Relaxed point defects in InTlLa2 (P4/mmm)

Each is one defect in a periodic cell, named by the atoms that it adds and removes. Nearby atoms may have rearranged, and its site needn't be the most stable one. Unless it was free, the lattice is the bulk crystal's, which may come from another functional.

One In vacancy (In11La24Tl12), relaxed in r2SCAN:
47
Lattice="7.9309 -3.9654 -7.9459 15.8618 0 0 3.9654 -7.9309 7.9459" pbc="T T T"
In 19.865 -3.975 -7.915
La 13.85 -5.935 -5.961
La 21.868 -5.896 -5.999
La 17.825 -5.932 -5.939
Tl 7.951 -3.943 -4.05
Tl 11.855 -7.95 -3.95
Tl 11.893 -3.915 -3.969
Tl 19.834 -3.949 -3.978
Tl 15.816 -7.943 -3.944
Tl 15.838 -3.915 -3.935
La 9.916 -5.916 -1.952
La 13.857 -5.929 -1.952
La 17.831 -5.945 -1.974
La 21.84 -5.928 -1.975
La 5.96 -1.994 -1.969
La 9.909 -1.988 -1.95
La 25.772 -9.953 -1.938
La 17.825 -1.957 -1.93
La 13.907 -1.936 -1.905
In 19.838 -7.937 -0.061
In 11.885 -7.989 -0.014
In 15.838 -7.988 -0.043
In 7.951 -7.939 0.005
In 19.807 -3.957 -0.005
In 11.92 -3.909 0.043
In 15.873 -3.908 0.014
In 7.931 0 0
In 7.92 -3.959 0.061
La 13.851 -9.96 1.905
La 9.933 -9.94 1.93
La 1.986 -1.943 1.938
La 17.849 -9.908 1.95
La 21.798 -9.902 1.969
La 5.918 -5.968 1.975
La 9.928 -5.951 1.974
La 13.901 -5.967 1.952
La 17.842 -5.98 1.952
Tl 11.921 -7.982 3.935
Tl 11.942 -3.953 3.944
Tl 15.865 -7.982 3.969
Tl 7.924 -7.947 3.978
Tl 15.903 -3.946 3.95
Tl 19.807 -7.954 4.05
La 9.933 -5.964 5.939
La 5.89 -6.001 5.999
La 13.908 -5.962 5.961
In 7.893 -7.922 7.915
